Relaxed structures: K2HfH6

In K2HfH6, every Hf atom was replaced by Ti or Zr. Each began in the structure of K2HfH6, and the atoms and the lattice relaxed within its symmetry.

K2HfH6 (P-62m), relaxed in MS2 (GPAW):
{"group": "P-62m", "cell": {"a": 6.309, "c": 3.249}, "sites": [["H", "3f", 0, 0.1978, 0], ["H", "3g", 0, 0.6907, 0.5], ["Hf", "1b", 0, 0, 0.5], ["K", "2c", "1/3", "2/3", 0]]}

K2HfH6 (P-62m), relaxed in HSE06 (VASP):
{"group": "P-62m", "cell": {"a": 6.333, "c": 3.256}, "sites": [["H", "3f", 0, 0.1963, 0], ["H", "3g", 0, 0.6928, 0.5], ["Hf", "1b", 0, 0, 0.5], ["K", "2c", "1/3", "2/3", 0]]}

K2HfH6 (P-62m), relaxed in WC (SIESTA):
{"group": "P-62m", "cell": {"a": 6.261, "c": 3.244}, "sites": [["H", "3f", 0, 0.1977, 0], ["H", "3g", 0, 0.6893, 0.5], ["Hf", "1b", 0, 0, 0.5], ["K", "2c", "1/3", "2/3", 0]]}

K2TiH6 (P-62m), relaxed in PBEsol (our DFT code):
{"group": "P-62m", "cell": {"a": 6.135, "c": 3.075}, "sites": [["H", "3f", 0, 0.187, 0], ["H", "3g", 0, 0.7042, 0.5], ["K", "2c", "1/3", "2/3", 0], ["Ti", "1b", 0, 0, 0.5]]}

K2TiH6 (P-62m), relaxed in MS2 (GPAW):
{"group": "P-62m", "cell": {"a": 6.176, "c": 3.09}, "sites": [["H", "3f", 0, 0.1899, 0], ["H", "3g", 0, 0.7042, 0.5], ["K", "2c", "1/3", "2/3", 0], ["Ti", "1b", 0, 0, 0.5]]}

K2TiH6 (P-62m), relaxed in HSE06 (VASP):
{"group": "P-62m", "cell": {"a": 6.193, "c": 3.085}, "sites": [["H", "3f", 0, 0.1877, 0], ["H", "3g", 0, 0.7081, 0.5], ["K", "2c", "1/3", "2/3", 0], ["Ti", "1b", 0, 0, 0.5]]}

K2TiH6 (P-62m), relaxed in WC (SIESTA):
{"group": "P-62m", "cell": {"a": 6.121, "c": 3.082}, "sites": [["H", "3f", 0, 0.1877, 0], ["H", "3g", 0, 0.7034, 0.5], ["K", "2c", "1/3", "2/3", 0], ["Ti", "1b", 0, 0, 0.5]]}

K2ZrH6 (P-62m), relaxed in PBEsol (our DFT code):
{"group": "P-62m", "cell": {"a": 6.294, "c": 3.292}, "sites": [["H", "3f", 0, 0.1974, 0], ["H", "3g", 0, 0.6875, 0.5], ["K", "2c", "1/3", "2/3", 0], ["Zr", "1b", 0, 0, 0.5]]}

K2ZrH6 (P-62m), relaxed in MS2 (GPAW):
{"group": "P-62m", "cell": {"a": 6.34, "c": 3.307}, "sites": [["H", "3f", 0, 0.1985, 0], ["H", "3g", 0, 0.6881, 0.5], ["K", "2c", "1/3", "2/3", 0], ["Zr", "1b", 0, 0, 0.5]]}

K2ZrH6 (P-62m), relaxed in HSE06 (VASP):
{"group": "P-62m", "cell": {"a": 6.364, "c": 3.31}, "sites": [["H", "3f", 0, 0.1968, 0], ["H", "3g", 0, 0.6906, 0.5], ["K", "2c", "1/3", "2/3", 0], ["Zr", "1b", 0, 0, 0.5]]}

K2ZrH6 (P-62m), relaxed in WC (SIESTA):
{"group": "P-62m", "cell": {"a": 6.289, "c": 3.296}, "sites": [["H", "3f", 0, 0.198, 0], ["H", "3g", 0, 0.687, 0.5], ["K", "2c", "1/3", "2/3", 0], ["Zr", "1b", 0, 0, 0.5]]}

K2TiH6 (P-62m), held on the lattice of K2HfH6, relaxed in r2SCAN (our DFT code):
{"group": "P-62m", "cell": {"a": 6.317, "c": 3.257}, "sites": [["H", "3f", 0, 0.1823, 0], ["H", "3g", 0, 0.7109, 0.5], ["K", "2c", "1/3", "2/3", 0], ["Ti", "1b", 0, 0, 0.5]]}

K2TiH6 (P-62m), held on the lattice of K2HfH6, relaxed in PBEsol (our DFT code):
{"group": "P-62m", "cell": {"a": 6.267, "c": 3.239}, "sites": [["H", "3f", 0, 0.1803, 0], ["H", "3g", 0, 0.7087, 0.5], ["K", "2c", "1/3", "2/3", 0], ["Ti", "1b", 0, 0, 0.5]]}

K2TiH6 (P-62m), held on the lattice of K2HfH6, relaxed in MS2 (GPAW):
{"group": "P-62m", "cell": {"a": 6.309, "c": 3.249}, "sites": [["H", "3f", 0, 0.1844, 0], ["H", "3g", 0, 0.7091, 0.5], ["K", "2c", "1/3", "2/3", 0], ["Ti", "1b", 0, 0, 0.5]]}

K2TiH6 (P-62m), held on the lattice of K2HfH6, relaxed in HSE06 (VASP):
{"group": "P-62m", "cell": {"a": 6.333, "c": 3.256}, "sites": [["H", "3f", 0, 0.1819, 0], ["H", "3g", 0, 0.7133, 0.5], ["K", "2c", "1/3", "2/3", 0], ["Ti", "1b", 0, 0, 0.5]]}

K2TiH6 (P-62m), held on the lattice of K2HfH6, relaxed in WC (SIESTA):
{"group": "P-62m", "cell": {"a": 6.26, "c": 3.244}, "sites": [["H", "3f", 0, 0.1811, 0], ["H", "3g", 0, 0.7083, 0.5], ["K", "2c", "1/3", "2/3", 0], ["Ti", "1b", 0, 0, 0.5]]}
